Relaxed structures from a DFT study of these cases:
- a Si vacancy with added 2 H near the interface of SiO2 on Si(001) (model 3)
- a Si vacancy near the interface of SiO2 on Si(001) (model 3)

They can include metastable forms and reference structures, such as a clean host or a free molecule. Learned potentials proposed many of the starting structures, and made any amorphous part.

A periodic cell (H8O69Si132, charge -2), relaxed in r2SCAN:
209
Lattice="10.8886 0 0 0 10.8886 0 0.5359 0.1607 30.0152" pbc="T T T"
O 2.811 8.189 0.135
O 8.323 2.698 0.229
Si 4.396 4.111 0.639
Si 1.656 7.099 0.606
Si 3.932 9.31 0.621
Si 1.287 1.291 0.722
Si 9.139 9.102 0.743
Si 7.247 1.562 0.77
Si 9.434 3.77 0.825
Si 7.452 7.38 0.762
Si 2.814 5.409 1.851
Si 5.575 8.207 1.94
Si 2.832 0.031 1.965
Si 5.676 2.77 2.05
Si 8.329 5.519 1.953
Si 0.09 8.206 1.966
Si 8.295 10.844 2.095
Si 0.039 2.617 2.178
Si 4.229 1.382 3.328
Si 1.486 4.083 3.328
Si 4.219 6.76 3.265
Si 1.456 9.564 3.345
Si 6.99 4.161 3.387
Si 9.713 6.787 3.376
Si 6.839 9.56 3.412
Si 9.626 1.263 3.522
Si 2.846 8.147 4.639
Si 2.856 2.732 4.695
Si 0.157 5.429 4.743
Si 5.562 5.456 4.714
Si 8.277 8.158 4.695
Si 5.529 0.036 4.769
Si 8.286 2.735 4.76
Si 0.141 10.839 4.816
Si 1.499 1.367 6.092
Si 6.913 1.389 6.115
Si 4.215 4.089 6.073
Si 9.672 4.068 6.104
Si 1.517 6.808 6.076
Si 6.928 6.805 6.082
Si 4.17 9.508 6.065
Si 9.629 9.486 6.117
Si 2.866 5.447 7.448
Si 8.294 5.433 7.444
Si 5.551 8.162 7.43
Si 2.831 10.873 7.444
Si 0.133 2.706 7.463
Si 5.561 2.744 7.461
Si 11.008 8.131 7.454
Si 8.284 10.892 7.458
Si 4.192 1.364 8.783
Si 9.648 1.358 8.841
Si 1.489 4.083 8.796
Si 6.938 4.085 8.832
Si 4.218 6.806 8.837
Si 9.66 6.772 8.824
Si 1.465 9.513 8.814
Si 6.911 9.514 8.793
Si 2.843 2.723 10.15
Si 8.252 8.122 10.146
Si 5.534 10.883 10.121
Si 8.304 2.738 10.211
Si 11.007 5.387 10.179
Si 5.602 5.457 10.199
Si 2.827 8.166 10.192
Si 11.005 10.862 10.195
Si 6.875 1.337 11.481
Si 1.504 1.356 11.526
Si 4.215 4.073 11.51
Si 1.486 6.747 11.534
Si 9.611 9.464 11.504
Si 4.183 9.574 11.534
Si 9.605 4.151 11.611
Si 6.987 6.764 11.605
Si 11.042 2.739 12.843
Si 5.564 8.198 12.825
Si 8.204 10.829 12.813
Si 5.533 2.686 12.861
Si 2.928 5.457 12.913
Si 10.917 8.036 12.854
Si 2.841 10.92 12.959
Si 8.106 5.297 13.103
H 6.531 3.675 13.453
Si 9.603 1.318 14.052
Si 1.39 9.423 14.11
Si 1.572 4.047 14.231
Si 9.583 6.715 14.303
Si 4.304 6.883 14.27
Si 6.884 9.505 14.265
Si 4.23 1.413 14.361
H 7.559 3.603 15.175
Si 10.871 10.756 15.378
Si 5.941 5.742 15.527
Si 2.79 8.193 15.504
Si 11.1 5.393 15.582
Si 8.505 2.577 15.668
Si 3.131 3.019 15.732
Si 8.26 8.168 15.653
Si 5.6 10.91 15.68
O 1.079 0.865 16.087
Si 10.218 3.637 16.849
Si 4.332 4.732 16.767
Si 1.813 6.551 16.876
Si 3.998 9.638 16.873
Si 9.403 9.732 16.902
Si 7.299 1.101 16.99
Si 0.93 2.001 17.227
O 2.458 2.555 17.219
Si 6.845 7.154 17.246
O 3.046 5.603 17.387
O 8.33 10.822 17.535
H 3.108 10.581 17.609
O 5.052 4.048 18.086
H 9.842 3.997 18.233
O 1.105 7.146 18.232
O 10.066 8.987 18.217
O 6.752 1.98 18.268
Si 5.388 8.57 18.379
O 0.422 1.212 18.563
Si 6.319 3.431 18.845
O 7.586 4.456 18.905
O 9.552 6.443 18.945
Si 10.64 7.651 18.933
Si 7.961 6.048 19.078
O 5.952 9.873 19.256
O 4.759 7.57 19.555
Si 10.945 1.227 20.122
O 5.823 3.181 20.364
O 11.046 8.101 20.448
O 9.346 1.161 20.465
O 0.647 2.597 20.724
O 7.698 6.343 20.692
Si 5.639 10.439 20.73
O 4.654 0.828 20.785
O 0.703 10.763 20.765
O 3.242 2.989 21.016
Si 4.569 7.71 21.149
Si 4.716 2.387 21.21
O 1.581 4.982 21.419
Si 10.924 9.416 21.372
O 7.033 10.927 21.379
O 3.046 7.292 21.52
Si 8.602 0.25 21.59
Si 1.772 3.359 21.577
O 4.922 9.242 21.578
O 9.341 9.697 21.622
O 5.523 6.725 22.01
Si 7.02 6.138 22.14
Si 2.34 6.086 22.323
O 6.998 4.582 22.629
O 5.208 2.562 22.753
O 0.761 9.155 22.789
O 8.779 0.957 23.035
O 1.535 2.854 23.095
O 3.485 5.248 23.112
O 7.754 6.974 23.335
O 1.362 6.691 23.457
Si 6.219 3.521 23.577
H 2.015 3.27 23.817
Si 0.678 8.061 23.964
O 10.046 7.728 24.317
O 7.225 2.568 24.414
Si 8.105 1.21 24.47
Si 3.94 5.123 24.645
O 5.363 4.373 24.665
Si 8.586 7.213 24.695
O 7.194 10.808 24.901
O 2.77 4.21 25.316
O 4.053 6.578 25.327
O 1.391 8.638 25.279
O 9.325 1.435 25.512
O 8.698 5.808 25.517
O 7.948 8.365 25.654
O 5.436 8.838 25.717
Si 6.886 9.564 25.904
H 2.855 10.609 25.888
O 0.762 2.695 26.151
Si 4.552 7.663 26.421
Si 2.161 9.444 26.445
Si 10.16 2.232 26.633
Si 2.042 3.569 26.608
O 9.356 3.605 26.974
Si 8.965 5.183 26.987
O 3.259 8.398 27.066
O 3.118 2.611 27.333
O 5.289 4.149 27.415
O 6.933 10.188 27.406
O 5.415 6.831 27.523
O 1.634 4.787 27.578
O 1.101 9.959 27.556
O 5.372 1.439 27.733
O 10.184 6.023 27.68
O 7.604 5.345 27.837
O 10.358 1.186 27.861
Si 4.569 2.814 28.014
Si 6.02 5.439 28.102
Si 6.153 0.223 28.487
Si 0.576 5.522 28.554
Si 11.024 10.768 28.575
O 9.915 9.745 29.174
O 1.37 6.721 29.286
H 7.696 7.314 29.341
O 5.099 10.174 29.284
O 7.214 0.921 29.473
O 4.415 3.109 29.596
O 10.906 4.428 29.591
H 2.342 2.392 29.74
O 5.752 5.356 29.702
O 0.958 0.347 29.877

A periodic cell (H8O69Si132, charge -1, net moment 1 μB), relaxed in r2SCAN:
209
Lattice="10.8886 0 0 0 10.8886 0 0.5359 0.1607 30.0152" pbc="T T T"
O 2.815 8.172 0.141
O 8.325 2.686 0.234
Si 4.392 4.101 0.634
Si 1.659 7.084 0.604
Si 3.934 9.295 0.622
Si 1.289 1.264 0.717
Si 9.137 9.085 0.733
Si 7.246 1.551 0.766
Si 9.441 3.755 0.822
Si 7.454 7.358 0.76
Si 2.814 5.394 1.851
Si 5.578 8.186 1.936
Si 5.671 2.754 2.045
Si 8.328 5.497 1.958
Si 0.088 8.188 1.96
Si 2.832 10.898 1.968
Si 8.293 10.825 2.087
Si 0.046 2.597 2.172
Si 4.231 1.361 3.325
Si 1.49 4.062 3.323
Si 4.224 6.739 3.261
Si 1.457 9.539 3.343
Si 6.987 4.136 3.389
Si 9.718 6.765 3.372
Si 6.843 9.539 3.405
Si 9.631 1.239 3.51
Si 2.85 8.122 4.635
Si 2.858 2.709 4.691
Si 0.162 5.405 4.737
Si 5.562 5.436 4.715
Si 8.28 8.137 4.689
Si 8.289 2.704 4.752
Si 0.142 10.815 4.81
Si 5.533 10.9 4.762
Si 1.502 1.342 6.084
Si 6.921 1.353 6.112
Si 9.673 4.042 6.091
Si 4.216 4.061 6.074
Si 1.522 6.781 6.071
Si 6.932 6.783 6.077
Si 4.176 9.484 6.058
Si 9.634 9.46 6.112
Si 2.867 5.42 7.449
Si 8.298 5.406 7.432
Si 5.556 8.139 7.427
Si 11.015 8.104 7.444
Si 2.835 10.847 7.433
Si 5.571 2.713 7.451
Si 11.016 2.676 7.451
Si 8.284 10.849 7.46
Si 4.204 1.331 8.768
Si 9.649 1.322 8.83
Si 1.486 4.044 8.786
Si 6.946 4.057 8.818
Si 9.665 6.742 8.81
Si 4.228 6.779 8.831
Si 1.473 9.486 8.801
Si 6.918 9.47 8.807
Si 2.845 2.681 10.127
Si 5.547 10.86 10.117
Si 8.302 2.703 10.197
Si 5.607 5.421 10.191
Si 11.02 5.372 10.167
Si 2.837 8.142 10.179
Si 8.262 8.061 10.162
Si 11.008 10.828 10.177
Si 1.525 1.304 11.5
Si 6.877 1.321 11.488
Si 4.198 4.049 11.482
Si 1.492 6.732 11.527
Si 9.614 9.436 11.491
Si 4.207 9.533 11.518
Si 9.668 4.065 11.582
Si 7.01 6.667 11.633
Si 5.466 2.638 12.843
Si 11.084 2.669 12.839
Si 10.93 8.026 12.847
Si 5.615 8.17 12.804
Si 8.232 10.819 12.794
Si 2.917 5.421 12.897
Si 2.843 10.867 12.935
Si 8.269 5.207 13.104
H 6.345 3.545 13.638
Si 9.598 1.315 14.051
Si 1.409 9.398 14.114
Si 1.556 4.044 14.229
Si 4.268 6.908 14.207
Si 6.888 9.516 14.237
Si 4.171 1.378 14.348
Si 9.616 6.716 14.326
H 6.68 5.059 15.231
Si 8.381 2.838 15.319
Si 10.89 10.753 15.356
Si 2.811 8.186 15.527
Si 11.097 5.387 15.601
Si 8.271 8.202 15.631
Si 5.612 10.942 15.636
Si 3.072 2.987 15.741
Si 5.673 5.965 15.838
O 1.07 0.885 16.071
Si 10.092 3.607 16.731
Si 7.336 1.281 16.78
Si 4.18 4.662 16.931
Si 1.766 6.574 16.893
Si 4.012 9.689 16.857
Si 9.394 9.803 16.872
Si 0.834 2.017 17.209
O 2.365 2.588 17.229
Si 6.908 7.297 17.336
O 8.354 0.1 17.354
O 2.93 5.583 17.494
H 3.087 10.633 17.545
O 6.81 2.095 18.109
H 9.639 3.977 18.089
O 4.964 4.015 18.208
O 1.046 7.283 18.177
O 9.943 9.058 18.242
Si 5.37 8.667 18.415
O 11.218 1.218 18.535
Si 6.323 3.437 18.854
O 7.519 4.54 18.907
O 9.55 6.48 18.939
Si 10.589 7.734 18.93
Si 7.967 6.096 19.131
O 5.95 9.943 19.291
O 4.755 7.625 19.551
Si 10.929 1.266 20.114
O 5.915 3.064 20.368
O 11.02 8.161 20.438
O 9.339 1.228 20.503
O 0.696 2.633 20.649
O 7.741 6.375 20.739
Si 5.637 10.467 20.786
O 0.692 10.806 20.756
O 4.609 0.819 20.856
O 3.295 3.058 20.961
Si 4.731 2.39 21.224
Si 4.573 7.721 21.157
O 1.594 5.008 21.394
Si 10.913 9.467 21.38
O 7.027 10.984 21.412
Si 1.812 3.387 21.527
O 3.047 7.315 21.514
Si 8.598 0.307 21.623
O 4.959 9.236 21.611
O 9.332 9.751 21.632
O 5.519 6.7 21.977
Si 7.022 6.147 22.171
Si 2.335 6.108 22.318
O 7.007 4.587 22.64
O 5.194 2.599 22.768
O 0.757 9.188 22.787
O 1.58 2.841 23.03
O 8.778 0.998 23.07
O 3.474 5.273 23.115
O 1.341 6.716 23.433
O 7.715 6.994 23.371
Si 6.213 3.542 23.599
H 2.041 3.249 23.769
Si 0.665 8.084 23.955
O 10.029 7.753 24.294
O 7.201 2.579 24.444
Si 8.085 1.222 24.501
Si 3.92 5.137 24.65
O 5.358 4.412 24.67
Si 8.583 7.23 24.713
O 7.175 10.81 24.903
O 2.76 4.198 25.301
O 4.015 6.587 25.341
O 1.381 8.641 25.276
O 8.715 5.822 25.523
O 9.293 1.432 25.556
O 7.953 8.377 25.678
O 5.433 8.829 25.716
Si 6.875 9.566 25.91
H 2.838 10.621 25.874
O 0.748 2.685 26.142
Si 4.535 7.669 26.428
Si 2.15 9.456 26.438
Si 2.026 3.564 26.594
Si 10.151 2.236 26.654
O 9.358 3.617 26.991
Si 8.96 5.193 26.996
O 3.25 8.42 27.07
O 3.102 2.612 27.331
O 5.273 4.147 27.415
O 6.92 10.19 27.41
O 5.393 6.831 27.531
O 1.088 9.969 27.549
O 1.613 4.787 27.557
O 5.354 1.437 27.736
O 10.168 6.033 27.707
O 7.588 5.351 27.826
O 10.36 1.201 27.89
Si 4.552 2.812 28.012
Si 6.005 5.438 28.099
Si 6.14 0.224 28.487
Si 0.571 5.517 28.552
Si 11.016 10.764 28.579
O 9.906 9.734 29.169
O 1.379 6.708 29.285
H 7.701 7.284 29.341
O 5.094 10.172 29.293
O 7.206 0.92 29.471
O 4.401 3.104 29.596
O 10.915 4.42 29.597
H 2.345 2.352 29.726
O 5.748 5.347 29.702
O 0.948 0.314 29.895

A periodic cell (H8O69Si132, charge -1, net moment 1 μB), relaxed in r2SCAN:
209
Lattice="10.8886 0 0 0 10.8886 0 0.5359 0.1607 30.0152" pbc="T T T"
O 2.82 8.176 0.141
O 8.329 2.69 0.234
Si 4.404 4.101 0.635
Si 1.665 7.087 0.605
Si 3.937 9.3 0.623
Si 1.295 1.27 0.714
Si 9.146 9.088 0.737
Si 7.253 1.553 0.767
Si 9.446 3.758 0.823
Si 7.461 7.364 0.757
Si 2.825 5.398 1.849
Si 5.586 8.193 1.934
Si 2.839 0.017 1.966
Si 8.336 5.504 1.954
Si 0.098 8.194 1.962
Si 5.683 2.759 2.051
Si 8.304 10.83 2.088
Si 0.054 2.602 2.17
Si 4.238 1.367 3.325
Si 1.499 4.067 3.321
Si 4.235 6.746 3.259
Si 1.467 9.548 3.342
Si 7 4.147 3.388
Si 9.725 6.771 3.37
Si 6.85 9.546 3.404
Si 9.64 1.247 3.511
Si 2.865 8.135 4.632
Si 2.867 2.717 4.692
Si 0.172 5.413 4.733
Si 5.574 5.447 4.713
Si 8.289 8.145 4.685
Si 8.306 2.72 4.75
Si 0.156 10.828 4.81
Si 5.542 10.909 4.763
Si 1.516 1.351 6.09
Si 6.926 1.379 6.101
Si 9.698 4.048 6.097
Si 4.228 4.072 6.07
Si 1.535 6.792 6.06
Si 6.943 6.795 6.077
Si 4.187 9.493 6.064
Si 9.642 9.474 6.102
Si 2.88 5.433 7.439
Si 8.31 5.408 7.422
Si 0.144 8.123 7.427
Si 5.568 8.15 7.433
Si 2.854 10.863 7.443
Si 8.298 10.884 7.435
Si 0.159 2.691 7.47
Si 5.573 2.725 7.456
Si 9.659 1.335 8.827
Si 4.213 1.35 8.793
Si 1.548 4.046 8.805
Si 6.955 4.067 8.815
Si 4.231 6.782 8.83
Si 9.687 6.75 8.776
Si 1.484 9.499 8.797
Si 6.919 9.533 8.778
Si 11.062 5.392 10.131
Si 8.302 8.14 10.068
Si 5.564 10.898 10.147
Si 2.921 2.717 10.203
Si 8.286 2.69 10.195
Si 5.597 5.409 10.19
Si 2.849 8.157 10.175
Si 11.03 10.853 10.174
Si 1.531 1.332 11.514
Si 9.704 4.062 11.502
Si 1.526 6.727 11.519
Si 6.971 6.826 11.476
Si 9.641 9.442 11.464
Si 4.192 9.569 11.52
Si 6.862 1.361 11.56
Si 4.352 3.998 11.625
Si 8.358 5.478 12.81
Si 10.957 8.036 12.825
Si 5.585 8.199 12.804
Si 8.224 10.779 12.761
Si 11.049 2.672 12.851
Si 2.947 5.398 12.886
Si 2.85 10.901 12.956
Si 5.736 2.737 13.128
H 7.405 4.531 13.465
Si 9.562 1.266 14.035
Si 1.416 9.402 14.111
Si 1.552 4.04 14.206
Si 4.274 6.883 14.204
Si 6.876 9.513 14.245
Si 9.634 6.752 14.319
Si 4.215 1.392 14.358
Si 8.173 2.613 15.315
H 6.724 5.048 15.253
Si 10.858 10.721 15.358
Si 2.775 8.13 15.519
Si 11.045 5.332 15.575
Si 8.24 8.175 15.63
Si 3.031 2.959 15.732
Si 5.554 10.875 15.679
Si 5.679 5.926 15.834
O 1.026 0.859 16.08
Si 9.929 3.557 16.618
Si 7.274 1.135 16.877
Si 4.172 4.609 16.904
Si 1.732 6.506 16.886
Si 3.954 9.613 16.876
Si 9.379 9.742 16.886
Si 0.731 2.024 17.17
O 2.247 2.633 17.202
Si 6.889 7.263 17.345
O 8.319 10.872 17.445
O 2.932 5.547 17.463
H 3.035 10.568 17.56
H 9.512 3.963 17.977
O 6.793 2.014 18.182
O 4.952 3.943 18.176
O 1.041 7.19 18.198
O 9.965 8.981 18.226
Si 5.342 8.625 18.427
O 11.129 1.258 18.519
Si 6.295 3.386 18.869
O 7.484 4.497 18.92
Si 10.585 7.661 18.939
O 9.532 6.418 18.953
Si 7.944 6.051 19.138
O 5.902 9.918 19.293
O 4.76 7.574 19.572
Si 10.881 1.256 20.104
O 5.863 3.06 20.386
O 11.004 8.116 20.441
O 9.298 1.212 20.511
O 0.66 2.605 20.669
O 7.711 6.348 20.741
O 0.652 10.778 20.701
Si 5.605 10.44 20.794
O 4.583 0.796 20.872
O 3.255 3.025 20.998
Si 4.696 2.367 21.248
Si 4.559 7.689 21.174
O 1.559 4.984 21.41
Si 10.891 9.443 21.356
O 6.999 10.95 21.416
O 3.029 7.284 21.513
Si 8.57 0.277 21.626
Si 1.769 3.363 21.55
O 4.928 9.21 21.619
O 9.31 9.724 21.617
O 5.503 6.681 22.01
Si 7.008 6.123 22.181
Si 2.309 6.087 22.325
O 6.995 4.562 22.643
O 5.175 2.574 22.787
O 0.748 9.186 22.762
O 8.759 0.963 23.074
O 1.527 2.828 23.056
O 3.448 5.252 23.122
O 1.321 6.713 23.435
O 7.716 6.972 23.371
Si 6.2 3.521 23.606
H 1.999 3.234 23.79
Si 0.655 8.093 23.942
O 10.017 7.777 24.288
O 7.193 2.563 24.45
Si 8.078 1.207 24.508
O 5.349 4.401 24.671
Si 3.911 5.125 24.652
Si 8.583 7.225 24.71
O 7.169 10.799 24.916
O 2.757 4.185 25.31
O 4.01 6.578 25.338
O 1.379 8.66 25.255
O 8.736 5.817 25.518
O 9.293 1.429 25.553
O 7.938 8.359 25.682
O 5.422 8.825 25.724
Si 6.869 9.552 25.92
H 2.849 10.621 25.878
O 0.749 2.677 26.154
Si 4.524 7.661 26.428
Si 2.147 9.458 26.43
Si 2.027 3.556 26.606
Si 10.147 2.233 26.655
O 9.357 3.614 26.991
Si 8.966 5.192 26.994
O 3.234 8.409 27.064
O 3.104 2.607 27.345
O 5.275 4.143 27.416
O 6.922 10.177 27.419
O 5.381 6.826 27.533
O 1.083 9.973 27.538
O 1.616 4.785 27.561
O 5.364 1.435 27.733
O 10.171 6.031 27.711
O 7.587 5.358 27.814
O 10.349 1.198 27.893
Si 4.559 2.808 28.015
Si 6.006 5.437 28.096
Si 6.145 0.222 28.49
Si 0.576 5.517 28.555
Si 11.019 10.766 28.576
O 9.915 9.733 29.172
O 1.382 6.709 29.287
H 7.709 7.291 29.338
O 5.092 10.177 29.293
O 7.209 0.92 29.475
O 4.417 3.098 29.602
O 10.922 4.418 29.599
H 2.353 2.364 29.729
O 5.76 5.345 29.701
O 0.96 0.321 29.885

A periodic cell (H8O69Si132, charge -1, net moment 1 μB), relaxed in r2SCAN:
209
Lattice="10.8886 0 0 0 10.8886 0 0.5359 0.1607 30.0152" pbc="T T T"
O 2.799 8.192 0.138
O 8.31 2.701 0.237
Si 4.382 4.113 0.636
Si 1.642 7.103 0.6
Si 3.923 9.313 0.612
Si 1.271 1.296 0.719
Si 9.127 9.102 0.736
Si 7.236 1.562 0.771
Si 9.42 3.776 0.827
Si 7.436 7.381 0.762
Si 2.797 5.41 1.848
Si 5.56 8.208 1.94
Si 2.818 0.033 1.957
Si 5.658 2.769 2.049
Si 8.306 5.519 1.961
Si 0.074 8.205 1.964
Si 8.282 10.842 2.094
Si 10.914 2.621 2.179
Si 4.208 1.384 3.324
Si 1.468 4.087 3.328
Si 4.202 6.76 3.262
Si 1.442 9.566 3.337
Si 6.964 4.158 3.393
Si 9.695 6.788 3.375
Si 6.822 9.563 3.41
Si 9.611 1.262 3.52
Si 2.826 8.147 4.635
Si 2.835 2.732 4.694
Si 0.135 5.429 4.744
Si 5.535 5.457 4.718
Si 8.257 8.161 4.694
Si 5.506 0.036 4.765
Si 8.265 2.731 4.759
Si 0.128 10.837 4.812
Si 1.48 1.367 6.091
Si 6.884 1.389 6.114
Si 4.181 4.092 6.081
Si 9.648 4.067 6.103
Si 1.491 6.813 6.073
Si 6.907 6.804 6.078
Si 4.149 9.508 6.062
Si 9.614 9.489 6.114
Si 8.269 5.431 7.444
Si 5.528 8.158 7.423
Si 2.809 10.871 7.443
Si 8.261 10.893 7.446
Si 5.534 2.75 7.463
Si 10.994 2.701 7.461
Si 2.822 5.448 7.456
Si 10.984 8.129 7.456
Si 4.17 1.365 8.78
Si 9.61 1.363 8.837
Si 1.442 4.078 8.809
Si 6.91 4.091 8.837
Si 4.189 6.804 8.827
Si 9.64 6.759 8.827
Si 1.438 9.515 8.811
Si 6.904 9.501 8.775
Si 2.806 2.719 10.146
Si 8.241 8.112 10.145
Si 5.548 10.887 10.086
Si 8.272 2.747 10.223
Si 10.952 5.372 10.217
Si 5.562 5.458 10.201
Si 2.8 8.16 10.177
Si 10.952 10.856 10.179
Si 6.873 1.326 11.484
Si 1.413 1.379 11.492
Si 4.179 4.067 11.51
Si 1.463 6.735 11.529
Si 9.583 9.454 11.515
Si 4.188 9.585 11.46
Si 6.934 6.788 11.603
Si 9.534 4.137 11.689
Si 5.477 2.635 12.835
Si 5.548 8.25 12.813
Si 8.201 10.83 12.835
Si 2.818 10.932 12.807
Si 10.993 2.731 12.91
Si 2.896 5.446 12.92
Si 10.908 8.025 12.855
Si 8.082 5.419 13.17
H 6.391 3.507 13.642
Si 1.545 9.362 13.969
Si 9.669 1.198 14.118
Si 4.335 6.867 14.219
Si 4.103 1.377 14.267
Si 1.528 4.058 14.265
Si 6.858 9.545 14.284
Si 9.57 6.782 14.39
Si 11.125 10.652 15.278
Si 5.987 5.783 15.51
Si 2.813 8.14 15.458
Si 10.991 5.313 15.64
Si 5.439 10.902 15.613
Si 3.136 3.021 15.704
Si 8.263 8.295 15.717
H 5.959 3.046 15.895
O 1.167 0.863 16.074
Si 8.803 1.754 16.218
Si 6.55 1.857 16.572
Si 4.322 4.764 16.741
Si 1.736 6.552 16.821
Si 9.64 9.799 16.828
Si 3.927 9.61 16.879
Si 10.217 3.505 16.972
O 9.006 0.391 17.209
O 2.555 2.537 17.215
Si 1.038 1.95 17.272
O 3.025 5.656 17.265
Si 6.877 7.194 17.253
H 2.997 10.506 17.618
O 6.471 2.155 18.199
O 4.984 4.321 18.174
O 1.102 7.2 18.184
O 10.083 9.053 18.231
H 9.908 3.888 18.37
Si 5.358 8.572 18.366
O 0.633 1.143 18.623
Si 6.216 3.592 18.899
O 7.562 4.517 18.917
O 9.567 6.493 18.932
Si 10.659 7.703 18.935
Si 7.981 6.096 19.107
O 5.965 9.874 19.201
O 4.748 7.574 19.541
Si 11.025 1.2 20.152
O 9.412 1.107 20.422
O 5.764 3.304 20.413
O 11.089 8.126 20.445
O 4.731 0.866 20.741
O 0.643 2.607 20.746
O 7.735 6.382 20.716
Si 5.678 10.451 20.684
O 0.773 10.763 20.852
O 3.225 2.935 21.097
Si 4.575 7.729 21.142
Si 4.726 2.401 21.247
O 7.091 10.893 21.311
O 1.617 4.989 21.413
Si 10.976 9.409 21.421
O 3.06 7.304 21.532
O 4.935 9.269 21.53
Si 8.649 0.238 21.571
Si 1.758 3.367 21.617
O 9.393 9.69 21.661
O 5.539 6.749 21.991
Si 7.031 6.162 22.159
Si 2.375 6.081 22.334
O 7.007 4.604 22.64
O 5.259 2.541 22.776
O 0.801 9.11 22.831
O 8.776 0.986 22.997
O 1.467 2.908 23.137
O 3.529 5.241 23.109
O 7.744 7.001 23.356
O 1.404 6.657 23.487
Si 6.249 3.529 23.596
H 1.953 3.313 23.862
Si 0.699 8.013 24.002
O 10.066 7.662 24.32
O 7.27 2.588 24.427
Si 8.133 1.217 24.453
O 5.379 4.365 24.682
Si 3.96 5.124 24.652
Si 8.591 7.209 24.714
O 7.22 10.816 24.886
O 2.778 4.226 25.322
O 4.076 6.583 25.325
O 1.382 8.585 25.334
O 9.366 1.421 25.482
O 8.657 5.8 25.532
O 7.991 8.387 25.664
O 5.471 8.835 25.703
Si 6.912 9.575 25.896
H 2.834 10.592 25.865
O 0.774 2.704 26.15
Si 4.583 7.667 26.417
Si 2.171 9.427 26.461
Si 10.175 2.225 26.619
Si 2.051 3.576 26.611
O 9.354 3.587 26.964
Si 8.958 5.164 26.991
O 3.299 8.408 27.073
O 3.124 2.61 27.329
O 5.29 4.152 27.423
O 6.941 10.201 27.398
O 5.448 6.834 27.518
O 1.644 4.781 27.598
O 1.128 9.949 27.587
O 5.375 1.442 27.736
O 10.186 6.009 27.663
O 10.367 1.175 27.847
O 7.615 5.319 27.873
Si 4.571 2.815 28.015
Si 6.028 5.437 28.11
Si 6.154 0.223 28.481
Si 0.571 5.521 28.551
Si 11.025 10.763 28.575
O 9.909 9.741 29.17
O 1.356 6.729 29.283
H 7.682 7.309 29.342
O 5.1 10.17 29.279
O 7.21 0.915 29.48
O 4.407 3.107 29.599
O 10.891 4.442 29.601
H 2.326 2.394 29.734
O 5.738 5.363 29.709
O 0.93 0.35 29.895
